Relaxed structures from a DFT study of these cases:
- a regular Si-Si bond with added O near the interface of SiO2 on Si(001) (model 3)
- a regular Si-Si bond near the interface of SiO2 on Si(001) (model 3)

They can include metastable forms and reference structures, such as a clean host or a free molecule. Learned potentials proposed many of the starting structures, and made any amorphous part.

A periodic cell (H6O70Si133), relaxed in r2SCAN:
209
Lattice="10.8886 0 0 0 10.8886 0 0.5359 0.1607 30.0152" pbc="T T T"
O 2.817 8.197 0.137
O 8.323 2.705 0.237
Si 4.419 4.11 0.625
Si 1.665 7.108 0.6
Si 3.94 9.319 0.607
Si 1.294 1.296 0.706
Si 9.152 9.101 0.74
Si 7.257 1.56 0.77
Si 9.433 3.776 0.828
Si 7.461 7.381 0.757
Si 2.83 5.413 1.834
Si 5.583 8.213 1.926
Si 2.84 0.039 1.953
Si 8.326 5.521 1.96
Si 0.101 8.212 1.967
Si 5.686 2.772 2.052
Si 8.312 10.846 2.094
Si 0.048 2.621 2.168
Si 4.234 1.387 3.317
Si 1.495 4.09 3.308
Si 4.229 6.767 3.251
Si 1.469 9.577 3.339
Si 6.991 4.167 3.396
Si 9.72 6.79 3.365
Si 6.845 9.565 3.395
Si 9.641 1.269 3.517
Si 2.86 8.158 4.627
Si 2.861 2.739 4.677
Si 0.168 5.434 4.724
Si 5.563 5.473 4.715
Si 8.28 8.163 4.675
Si 5.537 0.04 4.752
Si 8.3 2.741 4.755
Si 0.159 10.853 4.816
Si 1.516 1.387 6.094
Si 6.92 1.389 6.098
Si 4.21 4.094 6.06
Si 9.689 4.081 6.094
Si 1.521 6.818 6.051
Si 6.935 6.824 6.078
Si 4.182 9.521 6.056
Si 9.634 9.489 6.087
Si 5.56 2.744 7.436
Si 8.303 5.442 7.427
Si 2.86 5.457 7.427
Si 11.009 8.138 7.42
Si 5.566 8.189 7.431
Si 2.85 10.888 7.44
Si 8.298 10.891 7.427
Si 0.15 2.732 7.467
Si 9.664 1.349 8.802
Si 4.213 1.377 8.789
Si 1.507 4.109 8.817
Si 6.943 4.08 8.792
Si 4.211 6.816 8.798
Si 9.668 6.783 8.802
Si 1.455 9.527 8.771
Si 6.931 9.55 8.795
Si 5.585 5.443 10.138
Si 2.808 8.178 10.129
Si 8.294 8.157 10.127
Si 5.586 10.937 10.147
Si 2.867 2.736 10.162
Si 8.291 2.7 10.155
Si 11.025 5.445 10.193
Si 11.02 10.878 10.17
Si 4.172 9.58 11.427
Si 1.516 1.362 11.514
Si 9.666 4.034 11.512
Si 4.242 4.093 11.524
Si 6.942 6.793 11.495
Si 9.63 9.512 11.504
Si 6.929 1.38 11.57
Si 1.484 6.835 11.561
Si 5.49 8.181 12.721
Si 8.294 5.393 12.846
Si 11.022 2.666 12.881
Si 2.888 5.453 12.874
Si 10.972 8.198 12.915
Si 8.253 10.822 12.883
Si 2.92 10.941 12.882
Si 5.59 2.779 12.954
Si 6.773 9.454 14.15
Si 9.646 1.26 14.22
Si 1.538 4.051 14.191
Si 9.623 6.726 14.217
Si 4.239 6.893 14.195
Si 1.508 9.609 14.189
Si 4.271 1.397 14.343
Si 6.953 4.153 14.344
Si 11.068 5.411 15.531
Si 8.084 8.007 15.453
Si 2.809 8.212 15.527
Si 0.416 0.251 15.6
Si 8.364 2.69 15.569
Si 5.723 5.757 15.644
Si 3.063 2.961 15.665
Si 5.628 10.862 15.673
O 9.065 9.215 15.947
Si 10.094 3.708 16.769
Si 4.126 4.66 16.857
Si 1.691 6.623 16.855
Si 4.029 9.627 16.901
Si 7.273 1.158 16.98
O 10.964 10.278 17.001
Si 0.78 2.01 17.111
O 2.36 2.424 17.091
Si 6.918 7.087 17.27
O 2.892 5.623 17.393
Si 9.458 9.859 17.357
H 3.116 10.575 17.605
O 8.405 0.164 17.666
O 0.894 7.285 18.124
O 6.563 1.984 18.196
H 9.73 4.048 18.153
O 4.898 4.055 18.158
Si 5.388 8.51 18.4
O 0.347 1.457 18.579
O 9.525 8.78 18.553
Si 6.181 3.396 18.882
O 7.475 4.383 18.9
Si 7.948 5.927 19.146
O 9.559 6.228 19.064
Si 10.493 7.556 19.056
O 6 9.787 19.259
O 4.773 7.484 19.538
Si 10.903 1.234 20.131
O 5.735 3.129 20.393
O 9.304 1.117 20.462
O 11.039 8.02 20.508
O 0.661 10.697 20.61
O 7.638 6.276 20.713
Si 5.647 10.366 20.74
O 4.659 0.752 20.773
O 0.586 2.523 20.886
O 3.186 2.872 21.094
Si 4.545 7.633 21.143
Si 4.669 2.296 21.269
Si 10.934 9.395 21.368
O 7.031 10.846 21.397
O 1.557 4.913 21.46
O 3.017 7.214 21.461
O 4.896 9.168 21.545
Si 8.595 0.214 21.618
Si 1.738 3.297 21.688
O 9.361 9.676 21.654
O 5.486 6.662 22.019
Si 6.979 6.077 22.183
Si 2.314 6.045 22.334
O 6.962 4.518 22.637
O 5.207 2.47 22.789
O 0.816 9.184 22.767
O 8.763 0.954 23.039
O 3.466 5.229 23.129
O 1.529 2.838 23.217
O 7.719 6.931 23.347
O 1.35 6.704 23.443
Si 6.198 3.461 23.609
H 1.998 3.286 23.929
Si 0.671 8.081 23.942
O 10.018 7.767 24.222
Si 8.116 1.191 24.493
O 7.22 2.539 24.452
O 5.335 4.328 24.672
Si 3.93 5.113 24.661
Si 8.595 7.204 24.68
O 7.217 10.781 24.912
O 2.754 4.225 25.346
O 4.076 6.573 25.32
O 1.35 8.634 25.282
O 9.347 1.426 25.515
O 8.76 5.802 25.492
O 7.954 8.334 25.659
O 5.445 8.835 25.731
Si 6.902 9.541 25.917
H 2.845 10.597 25.854
O 0.772 2.693 26.189
Si 4.551 7.661 26.424
Si 2.15 9.441 26.43
Si 10.164 2.23 26.646
Si 2.053 3.562 26.642
O 9.353 3.601 26.98
Si 8.986 5.185 26.973
O 3.245 8.391 27.048
O 3.145 2.601 27.338
O 5.311 4.149 27.416
O 6.959 10.17 27.418
O 5.401 6.833 27.54
O 1.665 4.772 27.63
O 1.107 9.969 27.553
O 5.409 1.44 27.725
O 10.207 6.019 27.672
O 7.617 5.379 27.805
O 10.346 1.187 27.881
Si 4.598 2.809 28.008
Si 6.037 5.446 28.094
Si 6.173 0.217 28.481
Si 0.586 5.528 28.561
Si 11.029 10.769 28.573
O 9.927 9.737 29.178
O 1.367 6.738 29.293
H 7.717 7.305 29.337
O 5.103 10.181 29.276
O 7.223 0.906 29.49
O 4.444 3.098 29.597
O 10.903 4.453 29.613
H 2.353 2.4 29.73
O 5.788 5.349 29.701
O 0.961 0.344 29.882

A periodic cell (H6O70Si133, charge +2), relaxed in r2SCAN:
209
Lattice="10.8886 0 0 0 10.8886 0 0.5359 0.1607 30.0152" pbc="T T T"
O 2.8 8.191 0.141
O 8.323 2.697 0.239
Si 4.392 4.088 0.623
Si 1.643 7.101 0.57
Si 3.924 9.313 0.589
Si 1.268 1.289 0.699
Si 7.435 7.364 0.717
Si 9.121 9.085 0.69
Si 7.249 1.561 0.755
Si 9.435 3.776 0.8
Si 2.803 5.401 1.824
Si 2.818 0.027 1.942
Si 8.303 5.511 1.935
Si 0.068 8.2 1.943
Si 5.568 8.195 1.908
Si 5.666 2.753 2.051
Si 8.298 10.825 2.069
Si 0.048 2.63 2.162
Si 4.206 6.751 3.218
Si 4.215 1.364 3.298
Si 1.48 4.091 3.301
Si 9.697 6.775 3.338
Si 1.441 9.554 3.303
Si 6.973 4.153 3.366
Si 6.831 9.548 3.37
Si 9.626 1.256 3.472
Si 2.833 8.131 4.601
Si 2.841 2.719 4.659
Si 8.276 2.715 4.726
Si 0.141 5.42 4.709
Si 5.538 5.452 4.688
Si 8.261 8.143 4.655
Si 5.516 10.904 4.733
Si 0.127 10.823 4.783
Si 1.484 1.355 6.041
Si 4.19 4.073 6.033
Si 1.497 6.797 6.028
Si 6.908 6.801 6.035
Si 4.154 9.492 6.018
Si 6.896 1.366 6.069
Si 9.662 4.052 6.056
Si 9.609 9.467 6.067
Si 5.537 2.717 7.416
Si 11.005 2.682 7.419
Si 2.833 5.425 7.404
Si 8.268 5.41 7.379
Si 10.994 8.116 7.402
Si 5.532 8.152 7.39
Si 2.81 10.855 7.391
Si 8.257 10.859 7.408
Si 4.163 1.34 8.73
Si 9.631 6.746 8.742
Si 1.444 9.5 8.75
Si 9.632 1.315 8.766
Si 1.474 4.047 8.756
Si 6.915 4.067 8.759
Si 4.191 6.787 8.765
Si 6.876 9.509 8.758
Si 2.829 2.683 10.118
Si 8.262 2.677 10.11
Si 5.556 5.418 10.121
Si 10.978 5.374 10.1
Si 8.247 8.106 10.067
Si 2.809 8.151 10.107
Si 10.984 10.838 10.137
Si 5.495 10.881 10.099
Si 6.846 1.351 11.445
Si 1.463 6.734 11.425
Si 9.586 9.443 11.433
Si 1.48 1.315 11.479
Si 4.205 4.042 11.469
Si 9.637 4.011 11.477
Si 6.918 6.773 11.479
Si 4.133 9.545 11.471
Si 8.165 10.799 12.724
Si 11.014 2.651 12.833
Si 2.839 5.399 12.794
Si 8.26 5.354 12.825
Si 10.945 8.043 12.758
Si 5.514 8.166 12.76
Si 5.542 2.716 12.884
Si 2.806 10.885 12.913
Si 9.515 1.264 14.028
Si 4.203 6.812 14.121
Si 1.387 9.392 14.111
Si 1.512 4.041 14.172
Si 9.67 6.635 14.186
Si 6.794 9.522 14.169
Si 4.22 1.37 14.294
Si 6.912 4.08 14.273
Si 8.266 8.108 15.33
Si 10.607 10.515 15.287
Si 8.301 2.604 15.506
Si 5.693 5.688 15.527
Si 2.77 8.102 15.474
Si 2.987 2.883 15.625
Si 11.042 5.312 15.602
Si 5.545 10.877 15.687
O 9.444 9.355 15.989
O 11.171 0.295 16.638
O 2.16 2.103 16.826
Si 10.04 3.527 16.759
Si 3.939 9.573 16.833
Si 4.129 4.603 16.86
Si 1.703 6.558 16.882
Si 7.18 1.178 17.001
Si 0.633 1.764 17.266
O 2.895 5.547 17.386
Si 7.23 7.587 17.457
H 2.993 10.488 17.528
Si 8.75 9.446 17.607
O 8.239 10.974 17.673
H 9.59 3.924 18.109
O 6.69 2.138 18.214
O 4.894 4.041 18.167
O 1.061 7.294 18.186
Si 5.331 8.634 18.413
O 9.959 9.022 18.575
O 0.517 1.489 18.825
Si 6.234 3.53 18.907
O 7.429 4.646 18.85
O 9.672 6.376 19.054
Si 10.691 7.648 19.13
Si 8.057 6.116 19.21
O 5.817 9.974 19.232
O 4.812 7.543 19.521
Si 10.964 1.248 20.343
O 5.81 3.232 20.416
O 9.349 1.085 20.525
O 11.187 8.059 20.603
O 7.799 6.385 20.787
Si 5.613 10.443 20.783
O 0.747 10.737 20.839
O 4.703 0.868 20.886
O 0.577 2.558 21.104
O 3.227 2.982 21.061
Si 4.57 7.668 21.141
Si 4.714 2.43 21.306
O 7.072 10.77 21.358
O 3.061 7.206 21.465
O 4.869 9.215 21.541
Si 11.004 9.405 21.514
O 1.571 4.938 21.593
Si 8.617 0.167 21.659
O 9.405 9.637 21.703
Si 1.81 3.327 21.79
O 5.56 6.708 21.963
Si 7.052 6.16 22.222
Si 2.39 6.068 22.408
O 7.053 4.601 22.666
O 5.235 2.626 22.823
O 0.831 9.182 22.931
O 8.748 0.923 23.066
O 3.578 5.264 23.162
O 1.765 2.793 23.302
O 7.713 7.035 23.405
Si 6.275 3.559 23.649
O 1.488 6.734 23.556
H 2.26 3.241 23.996
Si 0.716 8.047 24.077
O 10.076 7.642 24.29
Si 8.122 1.208 24.519
O 7.274 2.586 24.458
O 5.446 4.433 24.732
Si 4.003 5.149 24.709
Si 8.608 7.221 24.742
O 7.196 10.824 24.947
O 2.846 4.216 25.369
O 4.071 6.605 25.382
O 1.325 8.595 25.448
O 9.367 1.415 25.527
O 8.661 5.801 25.538
O 8.038 8.403 25.699
O 5.499 8.822 25.741
H 2.843 10.593 25.85
Si 6.932 9.564 25.939
O 0.781 2.715 26.164
Si 4.592 7.683 26.468
Si 2.19 9.456 26.505
Si 10.187 2.236 26.641
Si 2.064 3.571 26.629
O 9.361 3.594 26.986
Si 8.958 5.166 26.996
O 3.32 8.443 27.12
O 3.116 2.591 27.364
O 5.276 4.154 27.444
O 6.969 10.175 27.446
O 1.659 4.791 27.599
O 5.444 6.84 27.573
O 5.394 1.442 27.721
O 10.181 6.02 27.669
O 1.198 10.014 27.66
O 10.383 1.204 27.888
O 7.615 5.314 27.879
Si 4.574 2.801 28.015
Si 6.031 5.432 28.121
Si 6.158 0.225 28.476
Si 0.576 5.531 28.53
Si 11.026 10.781 28.597
O 9.906 9.726 29.138
O 1.354 6.744 29.266
H 7.678 7.288 29.303
O 5.088 10.189 29.277
O 7.203 0.917 29.489
O 4.419 3.07 29.613
O 10.913 4.455 29.6
H 2.316 2.338 29.67
O 5.761 5.34 29.73
O 0.85 0.34 29.981

A periodic cell (H6O70Si133, charge +1, net moment 1 μB), relaxed in r2SCAN:
209
Lattice="10.8886 0 0 0 10.8886 0 0.5359 0.1607 30.0152" pbc="T T T"
O 2.796 8.178 0.137
O 8.313 2.69 0.233
Si 4.379 4.082 0.644
Si 1.638 7.091 0.587
Si 3.913 9.303 0.602
Si 1.262 1.285 0.722
Si 7.429 7.36 0.73
Si 9.118 9.079 0.706
Si 7.239 1.557 0.769
Si 9.425 3.764 0.809
Si 2.79 5.392 1.825
Si 2.811 0.015 1.946
Si 8.299 5.502 1.931
Si 0.064 8.189 1.94
Si 5.557 8.188 1.908
Si 5.66 2.748 2.052
Si 8.285 10.819 2.067
Si 10.918 2.621 2.17
Si 4.199 6.739 3.224
Si 4.209 1.356 3.304
Si 1.471 4.077 3.307
Si 9.691 6.765 3.34
Si 1.432 9.543 3.313
Si 6.97 4.144 3.372
Si 6.82 9.54 3.372
Si 9.614 1.239 3.484
Si 2.824 8.12 4.593
Si 8.251 8.133 4.646
Si 2.833 2.708 4.655
Si 8.268 2.702 4.72
Si 0.131 5.409 4.708
Si 5.528 5.438 4.679
Si 5.506 10.893 4.731
Si 0.117 10.813 4.78
Si 1.478 1.34 6.041
Si 4.184 4.06 6.032
Si 1.491 6.785 6.027
Si 6.899 6.786 6.029
Si 4.145 9.477 6.016
Si 6.889 1.355 6.069
Si 9.653 4.036 6.055
Si 9.599 9.454 6.064
Si 5.527 2.704 7.407
Si 10.997 2.668 7.41
Si 2.827 5.413 7.396
Si 8.256 5.395 7.369
Si 5.524 8.135 7.378
Si 10.981 8.102 7.391
Si 2.801 10.839 7.383
Si 8.251 10.848 7.401
Si 4.158 1.321 8.721
Si 1.468 4.031 8.747
Si 9.621 6.729 8.73
Si 1.434 9.483 8.744
Si 6.87 9.491 8.747
Si 9.628 1.3 8.765
Si 6.909 4.049 8.755
Si 4.186 6.771 8.762
Si 2.822 2.665 10.103
Si 8.256 2.663 10.104
Si 5.55 5.402 10.114
Si 10.967 5.357 10.084
Si 2.796 8.132 10.099
Si 8.242 8.09 10.056
Si 10.979 10.821 10.132
Si 5.488 10.859 10.079
Si 6.841 1.319 11.429
Si 1.442 6.716 11.413
Si 9.581 9.423 11.429
Si 1.477 1.3 11.475
Si 4.195 4.022 11.456
Si 9.635 3.997 11.47
Si 6.915 6.758 11.472
Si 4.127 9.53 11.458
Si 5.509 8.159 12.743
Si 8.159 10.777 12.716
Si 11.012 2.639 12.826
Si 8.26 5.343 12.82
Si 2.82 5.38 12.772
Si 10.93 8.019 12.76
Si 5.531 2.676 12.853
Si 2.803 10.867 12.906
Si 9.517 1.242 14.014
Si 4.18 6.8 14.075
Si 1.382 9.37 14.103
Si 1.514 4.022 14.17
Si 6.905 4.034 14.227
Si 9.657 6.62 14.205
Si 6.798 9.494 14.171
Si 4.221 1.347 14.292
Si 10.604 10.495 15.275
Si 5.653 5.621 15.431
Si 8.243 8.078 15.371
Si 8.306 2.59 15.484
Si 2.774 8.082 15.458
Si 2.992 2.863 15.625
Si 11.05 5.301 15.604
Si 5.561 10.866 15.688
O 9.44 9.351 15.996
O 11.169 0.282 16.625
Si 10.039 3.516 16.748
O 2.157 2.086 16.825
Si 4.141 4.578 16.839
Si 3.947 9.555 16.814
Si 1.723 6.541 16.879
Si 7.206 1.181 17.002
Si 0.628 1.749 17.253
O 2.916 5.532 17.379
Si 7.293 7.67 17.544
H 2.998 10.469 17.507
Si 8.803 9.474 17.634
O 8.281 0.112 17.692
H 9.581 3.907 18.097
O 6.732 2.16 18.211
O 4.932 4.058 18.152
O 1.105 7.278 18.199
Si 5.334 8.644 18.41
O 10.048 9.058 18.568
O 0.515 1.465 18.815
Si 6.267 3.552 18.9
O 7.455 4.677 18.869
O 9.706 6.405 19.076
Si 10.739 7.668 19.132
Si 8.09 6.146 19.236
O 5.782 10.003 19.226
O 4.817 7.56 19.531
Si 10.976 1.262 20.34
O 5.831 3.242 20.407
O 9.364 1.106 20.538
O 11.227 8.081 20.611
O 7.838 6.392 20.82
Si 5.614 10.459 20.779
O 4.707 0.885 20.902
O 0.763 10.764 20.867
O 3.245 3.011 21.046
O 0.597 2.588 21.069
Si 4.586 7.683 21.148
Si 4.729 2.453 21.298
O 7.084 10.781 21.333
O 3.077 7.229 21.486
Si 11.019 9.421 21.522
O 1.586 4.961 21.587
O 4.891 9.228 21.553
Si 8.625 0.175 21.655
O 9.416 9.647 21.691
Si 1.825 3.349 21.771
O 5.575 6.714 21.962
Si 7.066 6.171 22.239
Si 2.4 6.086 22.415
O 7.065 4.611 22.686
O 5.239 2.649 22.818
O 0.827 9.197 22.949
O 8.739 0.917 23.071
O 3.581 5.276 23.172
O 1.772 2.802 23.278
O 7.708 7.048 23.431
O 1.485 6.745 23.557
Si 6.278 3.567 23.658
H 2.251 3.248 23.985
Si 0.715 8.055 24.088
O 10.075 7.647 24.302
Si 8.115 1.203 24.526
O 7.268 2.582 24.462
O 5.444 4.436 24.741
Si 3.998 5.148 24.722
Si 8.609 7.227 24.765
O 7.189 10.819 24.952
O 2.838 4.207 25.366
O 4.06 6.601 25.397
O 9.362 1.412 25.528
O 1.33 8.595 25.458
O 8.663 5.805 25.552
O 8.043 8.411 25.72
O 5.5 8.81 25.744
H 2.841 10.594 25.863
Si 6.927 9.564 25.954
O 0.774 2.708 26.159
Si 4.591 7.678 26.482
Si 2.189 9.457 26.521
Si 10.182 2.23 26.648
Si 2.055 3.567 26.632
O 9.357 3.589 26.983
Si 8.953 5.161 27.011
O 3.321 8.445 27.129
O 3.106 2.591 27.366
O 5.263 4.15 27.449
O 6.955 10.18 27.454
O 1.643 4.792 27.59
O 5.443 6.833 27.581
O 5.377 1.437 27.726
O 10.172 6.014 27.686
O 1.191 10.012 27.667
O 10.378 1.196 27.886
O 7.604 5.301 27.882
Si 4.562 2.798 28.028
Si 6.022 5.423 28.137
Si 6.142 0.224 28.493
Si 0.57 5.521 28.546
Si 11.019 10.776 28.612
O 9.9 9.721 29.147
O 1.351 6.731 29.275
H 7.676 7.287 29.314
O 5.075 10.182 29.283
O 7.189 0.92 29.494
O 4.408 3.068 29.62
O 10.91 4.431 29.599
H 2.311 2.336 29.694
O 5.752 5.331 29.739
O 0.847 0.342 29.985

A periodic cell (H6O70Si133), relaxed in r2SCAN:
209
Lattice="10.8886 0 0 0 10.8886 0 0.5359 0.1607 30.0152" pbc="T T T"
O 2.794 8.161 0.142
O 8.317 2.67 0.231
Si 4.369 4.074 0.648
Si 1.64 7.071 0.595
Si 3.91 9.287 0.611
Si 1.258 1.263 0.725
Si 7.426 7.342 0.727
Si 9.111 9.062 0.701
Si 7.235 1.544 0.77
Si 9.432 3.743 0.808
Si 2.787 5.377 1.838
Si 8.3 5.482 1.923
Si 0.056 8.169 1.938
Si 5.555 8.169 1.909
Si 5.652 2.73 2.049
Si 2.805 10.884 1.953
Si 8.276 10.8 2.065
Si 10.919 2.602 2.173
Si 4.198 6.723 3.228
Si 4.205 1.337 3.308
Si 1.468 4.057 3.317
Si 9.684 6.743 3.341
Si 1.426 9.52 3.313
Si 6.969 4.124 3.365
Si 6.816 9.518 3.377
Si 9.611 1.218 3.48
Si 2.818 8.1 4.596
Si 2.828 2.685 4.665
Si 8.264 2.68 4.717
Si 0.123 5.387 4.713
Si 5.528 5.416 4.674
Si 8.24 8.105 4.652
Si 5.501 10.87 4.736
Si 0.113 10.79 4.777
Si 1.47 1.313 6.048
Si 4.186 4.042 6.029
Si 1.486 6.765 6.029
Si 6.886 6.754 6.04
Si 4.137 9.454 6.023
Si 6.888 1.333 6.069
Si 9.644 4.01 6.061
Si 9.595 9.431 6.057
Si 10.986 2.639 7.417
Si 5.527 2.687 7.405
Si 2.828 5.393 7.393
Si 8.243 5.361 7.38
Si 5.508 8.104 7.389
Si 10.971 8.083 7.389
Si 2.793 10.812 7.393
Si 8.25 10.82 7.397
Si 4.161 1.302 8.712
Si 1.471 4.008 8.733
Si 9.609 6.71 8.722
Si 6.873 9.457 8.737
Si 9.618 1.265 8.776
Si 6.903 4.009 8.78
Si 4.164 6.747 8.786
Si 1.416 9.46 8.753
Si 2.821 2.643 10.09
Si 8.242 2.601 10.135
Si 10.961 5.336 10.054
Si 5.547 5.379 10.128
Si 2.752 8.103 10.123
Si 8.24 8.066 10.063
Si 5.499 10.833 10.053
Si 10.97 10.795 10.156
Si 9.654 3.966 11.434
Si 1.37 6.689 11.441
Si 4.119 9.53 11.416
Si 6.839 1.226 11.475
Si 1.483 1.29 11.475
Si 4.188 3.987 11.454
Si 6.917 6.736 11.484
Si 9.571 9.391 11.457
Si 2.783 5.349 12.742
Si 5.49 8.179 12.707
Si 5.514 2.611 12.845
Si 11.02 2.637 12.82
Si 8.303 5.3 12.791
Si 10.852 7.975 12.833
Si 8.155 10.684 12.806
Si 2.827 10.859 12.887
Si 9.552 1.222 14
Si 4.143 6.788 13.977
Si 1.403 9.36 14.035
Si 6.928 3.959 14.141
Si 1.513 4.021 14.193
Si 4.208 1.332 14.339
Si 9.523 6.61 14.318
Si 6.786 9.361 14.267
Si 5.801 5.713 15.22
Si 10.767 10.582 15.26
Si 7.515 7.368 15.426
Si 2.805 8.104 15.404
Si 8.357 2.587 15.462
Si 11.065 5.341 15.617
Si 3.088 2.98 15.669
Si 5.601 10.862 15.705
O 9.746 9.564 16.065
O 0.777 0.547 16.303
Si 10.086 3.542 16.743
Si 4.317 4.739 16.762
Si 3.997 9.53 16.807
Si 1.786 6.59 16.859
Si 7.278 1.196 17.007
O 2.314 2.444 17.05
Si 0.792 1.877 17.223
O 3.058 5.648 17.313
Si 8.993 9.541 17.525
H 3.035 10.41 17.529
O 8.348 0.148 17.71
Si 7.441 7.83 17.714
H 9.613 3.903 18.097
O 5.101 4.223 18.085
O 6.808 2.226 18.189
O 1.192 7.304 18.208
Si 5.399 8.68 18.438
O 10.153 9.131 18.601
O 0.47 1.308 18.69
Si 6.376 3.63 18.872
O 7.581 4.737 18.919
O 9.806 6.467 19.145
Si 10.833 7.74 19.137
O 5.731 10.091 19.226
Si 8.187 6.22 19.298
O 4.85 7.62 19.575
Si 11.019 1.302 20.252
O 5.884 3.3 20.366
O 9.418 1.199 20.551
O 0.445 8.159 20.622
O 0.693 2.695 20.814
Si 5.639 10.531 20.777
O 4.725 0.952 20.924
O 7.929 6.423 20.894
O 0.815 10.859 20.9
O 3.309 3.12 21.001
Si 4.647 7.753 21.183
Si 4.778 2.53 21.26
O 7.126 10.866 21.284
O 1.629 5.062 21.496
O 3.132 7.331 21.544
Si 11.069 9.496 21.513
Si 8.664 0.241 21.627
Si 1.85 3.444 21.638
O 4.975 9.292 21.597
O 9.46 9.715 21.657
O 5.621 6.756 21.991
Si 7.112 6.214 22.275
Si 2.416 6.156 22.39
O 7.107 4.657 22.739
O 5.263 2.72 22.79
O 0.828 9.266 22.969
O 8.74 0.946 23.071
O 1.682 2.879 23.136
O 3.566 5.311 23.164
O 1.463 6.781 23.522
O 7.73 7.096 23.479
Si 6.289 3.605 23.669
H 2.157 3.283 23.87
Si 0.732 8.102 24.082
O 10.1 7.702 24.358
Si 8.1 1.21 24.52
O 7.25 2.589 24.479
O 5.429 4.458 24.746
Si 3.976 5.154 24.71
Si 8.636 7.26 24.804
O 7.178 10.817 24.94
O 2.816 4.191 25.325
O 4.021 6.595 25.42
O 1.393 8.617 25.442
O 9.335 1.405 25.542
O 8.691 5.827 25.574
O 5.508 8.788 25.728
O 8.059 8.431 25.77
H 2.869 10.628 25.912
Si 6.921 9.568 25.952
O 0.766 2.683 26.127
Si 4.591 7.673 26.483
Si 2.214 9.474 26.536
Si 10.177 2.221 26.644
Si 2.038 3.558 26.597
O 9.373 3.593 26.984
Si 8.956 5.161 27.025
O 3.345 8.464 27.148
O 3.088 2.595 27.351
O 5.246 4.146 27.448
O 6.925 10.191 27.447
O 1.611 4.785 27.547
O 5.448 6.826 27.577
O 5.347 1.435 27.736
O 10.155 6.015 27.732
O 1.19 10.003 27.67
O 10.384 1.19 27.885
O 7.594 5.276 27.878
Si 4.536 2.8 28.028
Si 6.014 5.412 28.136
Si 6.121 0.226 28.498
Si 0.571 5.5 28.551
Si 11.013 10.766 28.614
O 9.892 9.709 29.139
O 1.372 6.698 29.274
H 7.668 7.272 29.309
O 5.065 10.176 29.293
O 7.18 0.922 29.486
O 4.376 3.075 29.616
O 10.93 4.395 29.598
H 2.303 2.299 29.682
O 5.743 5.32 29.738
O 0.832 0.323 29.993
